Relaxed point defects in ZnSnF6 (Pn-3)

Each is one defect in a periodic cell, named by the atoms that it adds and removes. Nearby atoms may have rearranged, and its site needn't be the most stable one. Unless it was free, the lattice is the bulk crystal's, which may come from another functional.

Mn in place of one Zn atom (F48MnSn8Zn7, charge +3), relaxed in r2SCAN:
64
Lattice="7.6896 7.6896 0 7.6896 0 -7.6896 0 7.6896 -7.6896" pbc="T T T"
F 8.006 7.427 -13.632
F 11.156 11.859 -13.461
F 5.801 7.32 -11.962
F 7.384 9.594 -12.036
F 11.85 9.615 -11.917
F 13.455 11.904 -11.854
Sn 7.65 7.733 -11.465
Sn 11.531 11.533 -11.54
F 9.561 8.093 -11.267
F 8.019 5.828 -11.223
F 9.607 11.163 -11.219
F 11.216 13.454 -11.169
F 7.311 3.422 -9.58
F 4.153 8.017 -9.551
F 12.032 8.012 -9.591
F 7.195 8.102 -9.596
F 11.894 11.218 -9.618
F 7.289 11.269 -9.559
F 8.098 5.785 -8.183
F 3.414 5.797 -8.061
F 11.276 5.821 -8.097
F 9.597 8.186 -8.093
F 9.591 3.35 -8.008
F 1.746 8.005 -7.961
F 9.554 11.225 -8.016
F 7.958 13.633 -8.012
Zn 3.845 3.844 -7.689
Sn 7.731 3.913 -7.731
Zn 7.691 7.691 -7.687
Sn 11.471 7.731 -7.733
Sn 3.913 7.648 -7.647
Sn 7.649 11.469 -7.649
F 7.423 1.745 -7.37
F 5.826 4.154 -7.362
F 13.635 7.373 -7.421
F 5.789 12.031 -7.372
F 5.784 7.193 -7.282
F 4.104 9.559 -7.284
F 11.968 9.582 -7.317
F 7.283 9.597 -7.193
F 8.092 4.107 -5.819
F 3.486 4.16 -5.761
F 8.186 7.28 -5.778
F 3.346 7.369 -5.788
F 11.232 7.36 -5.828
F 8.07 11.962 -5.799
F 4.164 1.925 -4.21
F 5.774 4.216 -4.16
F 7.362 9.552 -4.153
F 5.82 7.285 -4.111
Sn 7.73 7.646 -3.908
Zn 3.845 0 -3.845
Zn 0 3.845 -3.845
Sn 3.85 3.846 -3.838
Zn 7.69 3.845 -3.844
Zn 3.846 7.689 -3.845
F 1.926 3.476 -3.526
F 3.532 5.764 -3.464
F 9.581 8.061 -3.415
F 7.999 5.784 -3.342
F 4.224 3.519 -1.918
F 7.375 7.952 -1.751
Mn 0.001 -0.001 -0.001
Zn 3.845 3.845 0

Mn in place of one Zn atom (F48MnSn8Zn7, charge +1, atomic moments summing to 3.9 μB), loosely relaxed in r2SCAN:
64
Lattice="7.6896 7.6896 0 7.6896 0 -7.6896 0 7.6896 -7.6896" pbc="T T T"
F 8.067 7.375 -13.455
F 11.131 11.868 -13.443
F 5.79 7.277 -11.888
F 7.342 9.589 -11.936
F 11.867 9.629 -11.934
F 13.443 11.927 -11.864
Sn 7.676 7.694 -11.505
Sn 11.531 11.535 -11.533
F 9.58 8.091 -11.2
F 9.623 11.135 -11.196
F 8.022 5.792 -11.119
F 11.197 13.44 -11.132
F 7.289 3.423 -9.587
F 4.23 8.04 -9.58
F 11.958 8.023 -9.589
F 7.252 8.055 -9.611
F 11.931 11.196 -9.624
F 7.268 11.311 -9.564
F 8.045 5.736 -8.117
F 3.514 5.792 -8.093
F 11.189 5.791 -8.096
F 9.595 3.36 -8.044
F 1.916 8.061 -7.998
F 9.613 8.124 -8.048
F 9.558 11.246 -8.047
F 7.976 13.589 -8.034
Zn 3.845 3.845 -7.689
Sn 7.719 3.838 -7.719
Mn 0.001 7.69 -7.689
Sn 3.873 7.684 -7.679
Zn 7.69 7.69 -7.689
Sn 11.508 7.695 -7.699
Sn 7.662 11.541 -7.66
F 13.465 7.319 -7.38
F 7.405 1.79 -7.344
F 5.822 4.133 -7.332
F 5.768 7.255 -7.331
F 4.192 9.588 -7.282
F 7.336 9.643 -7.261
F 11.867 9.588 -7.285
F 5.786 12.02 -7.335
F 8.113 4.068 -5.814
F 3.45 4.184 -5.754
F 8.129 7.325 -5.767
F 11.151 7.339 -5.799
F 3.424 7.356 -5.79
F 8.092 11.956 -5.791
F 7.359 9.587 -4.259
F 4.184 1.94 -4.246
F 5.758 4.244 -4.182
F 5.801 7.288 -4.179
Sn 7.704 7.685 -3.874
Zn 3.846 0 -3.845
Zn 0 3.845 -3.845
Sn 3.85 3.845 -3.846
Zn 7.69 3.845 -3.845
Zn 3.845 7.69 -3.844
F 1.938 3.453 -3.515
F 9.59 8.102 -3.49
F 3.514 5.751 -3.445
F 8.038 5.79 -3.442
F 4.251 3.512 -1.935
F 7.315 8.005 -1.923
Zn 3.845 3.845 0

Mn in place of one Zn atom (F48MnSn8Zn7, charge -1), loosely relaxed in r2SCAN:
64
Lattice="7.6896 7.6896 0 7.6896 0 -7.6896 0 7.6896 -7.6896" pbc="T T T"
Zn 11.525 11.524 -15.374
F 8.145 7.351 -13.465
F 11.096 11.886 -13.434
F 11.881 9.623 -11.964
F 5.784 7.249 -11.892
F 7.317 9.594 -11.949
F 13.438 11.956 -11.892
Zn 3.843 7.685 -11.53
Sn 7.69 7.686 -11.546
Zn 7.689 11.532 -11.526
Sn 11.533 11.529 -11.531
F 9.594 8.124 -11.195
F 9.628 11.106 -11.173
F 8.065 5.78 -11.145
F 11.189 13.434 -11.097
F 7.251 3.505 -9.598
F 4.239 8.044 -9.59
F 7.279 8.005 -9.633
F 11.961 8.044 -9.595
F 7.249 11.187 -9.59
F 11.964 11.167 -9.626
F 8.024 5.723 -8.068
F 3.492 5.766 -8.121
F 11.207 5.766 -8.123
F 1.899 8.08 -8.075
F 9.59 11.133 -8.058
F 8.029 13.452 -8.14
F 9.591 3.382 -8.047
F 9.635 8.067 -8.007
Sn 7.683 3.807 -7.683
Sn 3.814 7.68 -7.684
Zn 7.686 7.677 -7.676
Sn 11.551 7.675 -7.682
Sn 7.684 11.541 -7.687
Zn 11.533 11.526 -7.686
Mn 7.68 15.36 -7.683
F 5.732 7.29 -7.353
F 7.266 1.896 -7.277
F 5.778 4.236 -7.308
F 13.466 7.235 -7.298
F 7.358 9.632 -7.274
F 5.775 11.946 -7.316
F 4.152 9.588 -7.244
F 11.87 9.59 -7.248
F 8.119 4.138 -5.772
F 3.401 7.307 -5.772
F 11.14 7.307 -5.774
F 8.123 11.903 -5.785
F 3.414 4.193 -5.745
F 8.087 7.342 -5.723
F 4.195 1.933 -4.27
F 5.748 4.26 -4.183
F 5.774 7.241 -4.155
F 7.317 9.592 -4.235
Sn 3.84 3.837 -3.838
Zn 3.842 7.684 -3.842
Sn 7.686 7.683 -3.807
Zn 7.687 11.53 -3.846
F 1.933 3.41 -3.494
F 9.601 8.115 -3.481
F 3.487 5.741 -3.405
F 8.052 5.768 -3.39
F 4.267 3.472 -1.934
F 7.267 8.089 -1.887

Mn in place of one Zn atom (F48MnSn8Zn7, atomic moments summing to 4.8 μB), relaxed in r2SCAN:
64
Lattice="7.6896 7.6896 0 7.6896 0 -7.6896 0 7.6896 -7.6896" pbc="T T T"
F 8.125 7.326 -13.385
F 11.129 11.881 -13.436
F 5.791 7.282 -11.872
F 7.361 9.587 -11.943
F 11.871 9.633 -11.941
F 13.438 11.939 -11.872
Sn 7.691 7.688 -11.502
Sn 11.536 11.536 -11.533
F 9.632 11.134 -11.197
F 8.022 5.783 -11.086
F 9.594 8.094 -11.15
F 11.197 13.438 -11.123
F 7.286 3.505 -9.59
F 4.279 8.029 -9.594
F 11.938 8.023 -9.59
F 7.256 8.053 -9.615
F 7.285 11.16 -9.594
F 11.945 11.192 -9.631
F 3.507 5.791 -8.098
F 8.048 5.764 -8.122
F 11.16 5.785 -8.101
F 8.053 13.388 -8.121
F 9.589 3.438 -8.023
F 1.99 8.12 -8.038
F 9.616 8.117 -8.043
F 9.596 11.089 -8.025
Zn 3.845 3.845 -7.689
Sn 7.689 3.875 -7.689
Sn 3.876 7.69 -7.689
Zn 7.69 7.69 -7.689
Sn 11.505 7.689 -7.69
Sn 7.692 11.504 -7.69
F 5.784 4.29 -7.354
F 5.792 11.942 -7.356
F 7.329 1.991 -7.257
F 5.765 7.262 -7.335
F 13.391 7.26 -7.341
F 4.221 9.595 -7.277
F 7.332 9.616 -7.257
F 11.873 9.588 -7.281
F 8.096 4.219 -5.784
F 8.125 7.327 -5.764
F 3.443 7.356 -5.788
F 11.102 7.35 -5.784
F 8.095 11.874 -5.789
F 3.437 4.187 -5.748
F 4.185 1.941 -4.255
F 7.359 9.596 -4.293
F 5.749 4.245 -4.181
F 5.786 7.286 -4.228
Sn 7.69 7.691 -3.876
Zn 3.846 0 -3.845
Zn 0.001 3.845 -3.845
Sn 3.845 3.843 -3.846
Zn 7.69 3.845 -3.845
Zn 3.845 7.69 -3.845
F 1.942 3.441 -3.507
F 9.59 8.098 -3.506
F 3.511 5.746 -3.438
F 8.02 5.791 -3.436
F 7.257 8.053 -1.993
F 4.252 3.499 -1.942
Mn 0.001 0 0.001
Zn 3.845 3.845 0
